Relaxed crystal structures

Yb2Au3Sn2 (R-3m), relaxed in r2SCAN+rVV10:
{"group": "R-3m", "cell": {"a": 4.76, "c": 46.766}, "sites": [["Yb", "3a", 0, 0, 0], ["Yb", "3b", 0, 0, 0.5], ["Yb", "6c", 0, 0, 0.0774], ["Au", "6c", 0, 0, 0.1434], ["Au", "6c", 0, 0, 0.2988], ["Au", "6c", 0, 0, 0.4345], ["Sn", "6c", 0, 0, 0.2092], ["Sn", "6c", 0, 0, 0.3735]]}

Ni2AuSn4 (R-3m), relaxed in r2SCAN+rVV10:
{"group": "R-3m", "cell": {"a": 4.219, "c": 26.467}, "sites": [["Ni", "6c", 0, 0, 0.0996], ["Au", "3a", 0, 0, 0], ["Sn", "6c", 0, 0, 0.2005], ["Sn", "6c", 0, 0, 0.3894]]}

YbNiSn (Pnma), relaxed in r2SCAN+rVV10:
{"group": "Pnma", "cell": {"a": 7.084, "b": 4.435, "c": 7.526}, "sites": [["Yb", "4c", -0.0163, 0.25, 0.193], ["Ni", "4c", 0.1997, 0.25, 0.5916], ["Sn", "4c", 0.3194, 0.25, 0.9163]]}

YbAgSn (P-6m2), relaxed in r2SCAN+rVV10:
{"group": "P-6m2", "cell": {"a": 4.759, "c": 10.676}, "sites": [["Yb", "1a", 0, 0, 0], ["Yb", "2g", 0, 0, 0.3328], ["Ag", "1d", "1/3", "2/3", 0.5], ["Ag", "2i", "2/3", "1/3", 0.1943], ["Sn", "1f", "2/3", "1/3", 0.5], ["Sn", "2h", "1/3", "2/3", 0.1485]]}

YbAuSn (P-6m2), relaxed in r2SCAN+rVV10:
{"group": "P-6m2", "cell": {"a": 4.704, "c": 10.727}, "sites": [["Yb", "1a", 0, 0, 0], ["Yb", "2g", 0, 0, 0.3326], ["Au", "1d", "1/3", "2/3", 0.5], ["Au", "2i", "2/3", "1/3", 0.1947], ["Sn", "1f", "2/3", "1/3", 0.5], ["Sn", "2h", "1/3", "2/3", 0.1491]]}

Ce3Au6Sn5 (Pmmn), relaxed in r2SCAN+rVV10:
{"group": "Pmmn", "origin": 2, "cell": {"a": 4.575, "b": 13.611, "c": 10.299}, "sites": [["Ce", "2a", 0.25, 0.25, 0.2456], ["Ce", "4e", 0.25, 0.5677, 0.2452], ["Au", "2b", 0.25, 0.75, 0.0362], ["Au", "2b", 0.25, 0.75, 0.441], ["Au", "4e", 0.25, 0.1055, 0.9764], ["Au", "4e", 0.25, 0.5885, 0.6198], ["Sn", "2a", 0.25, 0.25, 0.7739], ["Sn", "4e", 0.25, 0.1079, 0.5247], ["Sn", "4e", 0.25, 0.5861, 0.8782]]}

YbAuSi (Imm2), relaxed in r2SCAN+rVV10:
{"group": "Imm2", "cell": {"a": 4.384, "b": 6.98, "c": 7.537}, "sites": [["Yb", "2a", 0, 0, 0], ["Yb", "2b", 0, 0.5, 0.0709], ["Au", "4d", 0, 0.2223, 0.371], ["Si", "4d", 0, 0.3153, 0.7016]]}

YbRhSn (P-62m), relaxed in r2SCAN+rVV10:
{"group": "P-62m", "cell": {"a": 7.32, "c": 3.97}, "sites": [["Yb", "3f", 0.4079, 0, 0], ["Rh", "1a", 0, 0, 0], ["Rh", "2d", "1/3", "2/3", 0.5], ["Sn", "3g", 0.7406, 0, 0.5]]}
